Relaxed structures: Fm-3m Li2Te(110) on F-43m Li2AgSb(100)

3 cells of Li2Te(110) on 4 of Li2AgSb(100), with [001] along [001]; the film is strained by +1.5% and −4.3% in the plane and +0.6% along its normal. The learned potential PET-MAD placed the film on the substrate, for up to three pairs of terminations. DFT then relaxed up to 6 Å on each side of the interface, with the rest of the substrate held and the rest of the film rigid, and the same atoms of each slab alone.

The interface (28 Ag, 104 Li, 28 Sb and 24 Te atoms), relaxed in r2SCAN+rVV10:
184
Lattice="4.6549 4.6549 0 -9.3098 9.3098 0 0 0 53.76" pbc="T T F"
Li -2.327 2.336 6.573
Li -6.982 6.991 6.573
Ag -0.003 4.668 7.112
Ag -4.658 9.323 7.112
Sb 0.046 2.131 7.871
Sb -4.609 6.786 7.871
Sb -0.046 7.2 7.875
Sb -4.701 11.855 7.875
Li 2.538 4.491 8.107
Li -2.543 4.822 8.115
Li -2.117 9.146 8.107
Li -7.197 9.477 8.115
Ag -2.326 2.329 9.531
Ag -6.981 6.984 9.531
Ag 2.326 2.331 9.734
Li 0.003 4.662 9.681
Ag -2.329 6.986 9.734
Li -4.652 9.317 9.681
Li -0.001 0.008 9.786
Li -4.656 4.663 9.786
Li -0.036 2.348 11.278
Sb -2.322 4.635 11.303
Sb 2.32 4.68 11.304
Li -4.691 7.003 11.278
Li 0.044 6.968 11.278
Sb -6.977 9.29 11.303
Sb -2.335 9.335 11.304
Li -4.611 11.623 11.278
Ag 0 0 12.917
Li -2.327 2.327 12.917
Li 2.327 2.327 12.917
Ag -4.655 4.655 12.917
Ag 0 4.655 12.917
Li -6.982 6.982 12.917
Li -2.327 6.982 12.917
Ag -4.655 9.31 12.917
Sb 0 2.327 14.563
Li -2.327 4.655 14.563
Li 2.327 4.655 14.563
Sb -4.655 6.982 14.563
Sb 0 6.982 14.563
Li -6.982 9.31 14.563
Li -2.327 9.31 14.563
Sb -4.655 11.637 14.563
Li 0 0 16.209
Ag -2.327 2.327 16.209
Ag 2.327 2.327 16.209
Li -4.655 4.655 16.209
Li 0 4.655 16.209
Ag -6.982 6.982 16.209
Ag -2.327 6.982 16.209
Li -4.655 9.31 16.209
Li 0 2.327 17.855
Sb -2.327 4.655 17.855
Sb 2.327 4.655 17.855
Li -4.655 6.982 17.855
Li 0 6.982 17.855
Sb -6.982 9.31 17.855
Sb -2.327 9.31 17.855
Li -4.655 11.637 17.855
Ag 0 0 19.5
Li -2.327 2.327 19.5
Li 2.327 2.327 19.5
Ag -4.655 4.655 19.5
Ag 0 4.655 19.5
Li -6.982 6.982 19.5
Li -2.327 6.982 19.5
Ag -4.655 9.31 19.5
Sb 0 2.327 21.146
Li -2.327 4.655 21.146
Li 2.327 4.655 21.146
Sb -4.655 6.982 21.146
Sb 0 6.982 21.146
Li -6.982 9.31 21.146
Li -2.327 9.31 21.146
Sb -4.655 11.637 21.146
Li 0 0 22.792
Ag -2.327 2.327 22.792
Ag 2.327 2.327 22.792
Li -4.655 4.655 22.792
Li 0 4.655 22.792
Ag -6.982 6.982 22.792
Ag -2.327 6.982 22.792
Li -4.655 9.31 22.792
Li -4.659 6.987 24.236
Sb -2.32 9.31 24.33
Sb -2.358 4.622 24.479
Sb 2.302 4.648 24.458
Li 0.074 7.121 24.519
Sb -6.961 9.335 24.453
Li -4.898 11.568 24.597
Li 0.345 2.371 24.673
Li -6.934 6.956 25.907
Li -2.405 7.042 25.937
Ag -4.782 4.946 26.015
Ag -4.542 9.032 26.02
Ag -0.015 0.044 26.077
Ag -0.055 4.811 26.075
Li 2.447 6.816 26.252
Li 2.282 3.612 27.109
Li -6.902 9.797 27.358
Sb -4.661 11.49 27.448
Li -2.623 4.676 27.539
Sb -0.163 7.198 27.602
Li -2.281 9.163 27.901
Sb -4.346 6.986 28.055
Sb 0.126 2.204 28.262
Ag -6.917 7.193 28.564
Li 0.056 4.85 28.946
Ag 2.185 6.923 29
Li -4.626 13.558 29.121
Li -4.686 10.022 29.797
Li -1.934 6.961 29.899
Li 1.208 3.158 31.016
Li 0.398 8.781 31.01
Li -7.158 7.472 31.201
Te -2.322 9.366 31.172
Li 3.441 5.733 31.282
Te 0.713 5.972 31.299
Te -5.362 12.318 31.44
Li -4.167 10.381 32.915
Li -3.307 7.817 33.314
Te -3.107 5.192 33.443
Te -0.042 2.216 33.491
Li -0.419 4.915 33.528
Li 1.862 7.165 33.511
Te -6.126 8.449 33.523
Li -1.074 10.32 33.493
Li -6.721 11.205 33.555
Li -4.236 13.527 33.596
Li 1.13 3.319 35.798
Li 3.502 5.69 35.8
Te 0.764 6.055 35.798
Li -1.973 6.422 35.798
Li 0.399 8.793 35.8
Te -2.339 9.159 35.798
Li -5.076 9.525 35.798
Li -2.704 11.896 35.8
Te -5.442 12.262 35.798
Te -0.012 2.176 38.104
Li -0.377 4.914 38.105
Te -3.115 5.28 38.104
Li 1.906 7.198 38.104
Li -3.48 8.017 38.105
Te -6.218 8.383 38.104
Li -1.197 10.301 38.104
Li -6.583 11.12 38.105
Li -4.3 13.404 38.104
Li 1.13 3.319 40.41
Li 3.502 5.69 40.411
Te 0.764 6.055 40.41
Li -1.973 6.422 40.41
Li 0.399 8.793 40.411
Te -2.339 9.159 40.41
Li -5.076 9.525 40.41
Li -2.704 11.896 40.411
Te -5.442 12.262 40.41
Te -0.012 2.176 42.715
Li -0.377 4.914 42.716
Te -3.115 5.28 42.715
Li 1.906 7.198 42.715
Li -3.48 8.017 42.716
Te -6.218 8.383 42.715
Li -1.197 10.301 42.715
Li -6.583 11.12 42.716
Li -4.3 13.404 42.715
Li 1.108 3.296 45.014
Li 3.522 5.706 45.007
Te 0.765 6.053 45.036
Li -1.995 6.399 45.014
Li 0.419 8.809 45.007
Te -2.338 9.156 45.036
Li -5.098 9.502 45.014
Li -2.685 11.912 45.007
Te -5.441 12.26 45.036
Li -2.607 2.68 47.131
Li -0.516 4.772 47.137
Li -5.711 5.783 47.131
Li -3.619 7.875 47.137
Li -8.814 8.886 47.131
Li -6.722 10.979 47.137
Te -0.011 2.172 47.302
Te -3.114 5.276 47.302
Te -6.217 8.379 47.302

The strained slab of Fm-3m Li2Te(110) alone (48 Li and 24 Te atoms), relaxed in r2SCAN+rVV10:
72
Lattice="4.6549 4.6549 0 -9.3098 9.3098 0 0 0 30.24" pbc="T T F"
Te 0.801 6.099 7.078
Te -2.304 9.199 7.078
Te -5.408 12.31 7.078
Li 1.307 3.505 7.254
Li 3.395 5.595 7.252
Li -1.794 6.606 7.255
Li 0.29 8.695 7.251
Li -4.897 9.716 7.26
Li -2.81 11.801 7.25
Te 0.024 2.222 9.34
Te -3.08 5.325 9.341
Te -6.183 8.429 9.342
Li -0.322 4.978 9.366
Li 1.924 7.227 9.363
Li -3.426 8.079 9.368
Li -1.181 10.327 9.362
Li -6.531 11.185 9.367
Li -4.284 13.431 9.363
Li 1.164 3.367 11.658
Li 3.536 5.738 11.66
Te 0.798 6.103 11.658
Li -1.939 6.47 11.658
Li 0.433 8.841 11.66
Te -2.305 9.207 11.658
Li -5.042 9.573 11.658
Li -2.67 11.944 11.66
Te -5.408 12.31 11.658
Te 0.022 2.224 13.964
Li -0.343 4.962 13.965
Te -3.081 5.328 13.964
Li 1.94 7.246 13.964
Li -3.446 8.065 13.965
Te -6.184 8.431 13.964
Li -1.163 10.349 13.964
Li -6.549 11.168 13.965
Li -4.266 13.452 13.964
Li 1.164 3.367 16.27
Li 3.536 5.738 16.271
Te 0.798 6.103 16.27
Li -1.939 6.47 16.27
Li 0.433 8.841 16.271
Te -2.305 9.207 16.27
Li -5.042 9.573 16.27
Li -2.67 11.944 16.271
Te -5.408 12.31 16.27
Te 0.022 2.224 18.575
Li -0.343 4.962 18.576
Te -3.081 5.328 18.575
Li 1.94 7.246 18.575
Li -3.446 8.065 18.576
Te -6.184 8.431 18.575
Li -1.163 10.349 18.575
Li -6.549 11.168 18.576
Li -4.266 13.452 18.575
Li -1.099 1.099 20.867
Li 1.142 3.344 20.874
Li -4.202 4.202 20.867
Te 0.799 6.101 20.896
Li -1.961 6.447 20.874
Li -7.306 7.306 20.867
Te -2.304 9.204 20.896
Li -5.064 9.55 20.874
Te -5.407 12.308 20.896
Li -2.573 2.728 22.991
Li -0.482 4.82 22.997
Li -5.676 5.831 22.991
Li -3.585 7.923 22.997
Li -8.78 8.934 22.991
Li -6.688 11.027 22.997
Te 0.023 2.22 23.162
Te -3.08 5.324 23.162
Te -6.183 8.427 23.162
